Computed properties of Ti2NbV2Fe (C2/m)

Ti2NbV2Fe was modelled from Ti2V3Fe (R-3m; itself a constructed crystal) by replacing 33.3% of the V by Nb in an ordered pattern.

Method
We optimised the atoms and lattice with plane-wave r2SCAN in our DFT code, keeping the symmetry. For comparison we relaxed it with the hybrid HSE06 (our DFT code) and PBEsol (our DFT code).

Computing times, on virtual CPUs of a shared AMD EPYC server
Method | k-points | One run
r2SCAN (our DFT code) | 9×9×9 | 1.9 min on 1 CPU
PBEsol (our DFT code) | 9×9×9 | 76 s on 1 CPU
revTPSS (VASP) | 9×9×9 | not given
MS1 (VASP) | 9×9×9 | not given
HSE06 (our DFT code) | 7×7×7 | 55 s on 4 CPUs
RPA@r2SCAN (VASP) | n/a | not given
One run is the wall time to compute the 6-atom cell from scratch, at fixed geometry with those k-points, plus any analysis of its bands, orbitals and charges, which differs between methods. The RPA's time for a cell covers about twenty starts of its program, on the primitive cell and several k-meshes, which count as one run.

The properties listed below are for a state with no moment on Fe. HSE06 tends to make a metal's bands too wide and its moments too large, so a GGA is often nearer to measurement. The density of states is a broadened average over interpolated bands, and can be 20% or more from the value at the Fermi level itself.

Structure
The crystal is monoclinic (C2/m). Its primitive cell in POSCAR format:
Ti2NbV2Fe
1.0
2.5627 1.5055 3.8837
-2.5627 1.5055 3.8837
0 -3.0143 3.885
Ti Nb V Fe
2 1 2 1
Direct
0.3777 0.3777 0.3701
0.6223 0.6223 0.6299
0 0 0.5
0.5 0 0
0 0.5 0
0 0 0

Properties
Property | r2SCAN | HSE06 | PBEsol
Formation energy (eV/atom) | 0.007 | 0.129 | −0.088
Volume per atom (Å³) | 15.00 | 14.83 | 14.65
Bulk modulus (GPa) | n/a | n/a | 177
Density of states within 0.4 eV of E_F (states/eV per atom) | 0.92 | 0.56 | 0.99
Shear modulus (GPa) | n/a | n/a | 61
Debye temperature from elasticity (K) | n/a | n/a | 418

It has no band gap in r2SCAN, and the states at the Fermi level are mainly V d and Ti d. It has none in HSE06 either.

Stability
At 0 K, r2SCAN finds no imaginary vibration at the zone centre. Its r2SCAN energy of mixing from Ti2V3Fe and Ti2Nb3Fe in the R-3m structure is +28 meV/atom. The RPA's numerical error is about 5 meV per atom in a crystal with a clear gap and 15 in one without, or at times three times that, so it doesn't resolve smaller differences. Its formation energies count from magnetic elements whose own energies can be 0.1 to 0.2 eV per atom off. In RPA@r2SCAN (VASP), at the r2SCAN geometry, this crystal's formation energy from the elements is −0.043 eV/atom, and its energy of mixing from Ti2V3Fe and Ti2Nb3Fe in the R-3m structure is 17.0 meV/atom.